Relaxed structures from a DFT study of the gas-phase reaction Mo(CO)5 + cyclo[NHSiH2NHSiH2] → MoH(cyclo[NSiH2NHSiH2])(CO)5; second reactant: a molecular model of a silazane ring of two Si, surface modeled: silicon nitride

They can include metastable forms and fragments. Learned potentials proposed many of the starting structures.

A free molecule (5 C, 6 H, 1 Mo, 2 N, 5 O and 2 Si atoms, singlet), relaxed in ωB97X-D3(BJ):
21
pbc="F F F"
Mo -0.589 0.315 -1.138
C -1.338 1.398 -2.623
O -1.761 2.035 -3.485
C 1.174 1.29 -1.641
O 2.137 1.819 -1.93
C -1.336 1.875 0.064
O -1.71 2.681 0.765
C 0.381 -1.398 -1.859
O 0.913 -2.335 -2.211
C -2.284 -0.722 -0.506
O -3.217 -1.282 -0.183
H -1.369 -0.224 -2.574
N 0.359 -0.188 0.691
Si -0.209 -0.667 2.244
H -1.067 -1.891 2.255
H -0.983 0.371 2.991
N 1.432 -0.895 2.754
H 1.875 -1.162 3.613
Si 1.994 -0.406 1.189
H 2.843 0.823 1.165
H 2.756 -1.436 0.419

The reactants' complex (5 C, 6 H, 1 Mo, 2 N, 5 O and 2 Si atoms, singlet), relaxed in ωB97X-D3(BJ):
21
pbc="F F F"
Mo -0.611 -1.075 -0.301
C -1.839 -2.262 -1.283
O -2.556 -2.957 -1.858
C -0.113 -2.661 0.902
O 0.13 -3.575 1.545
C -1.167 0.453 -1.548
O -1.513 1.268 -2.273
C 0.838 -1.66 -1.628
O 1.586 -2.052 -2.4
C -2.186 -0.66 0.944
O -3.114 -0.498 1.594
N 0.866 0.346 0.882
H 1.291 -0.226 1.599
Si 1.947 1.251 -0.204
H 1.898 0.904 -1.638
H 3.354 1.155 0.265
N 1.079 2.675 0.231
H 1.024 3.588 -0.184
Si 0.088 1.864 1.386
H -1.366 1.98 1.151
H 0.366 2.141 2.819
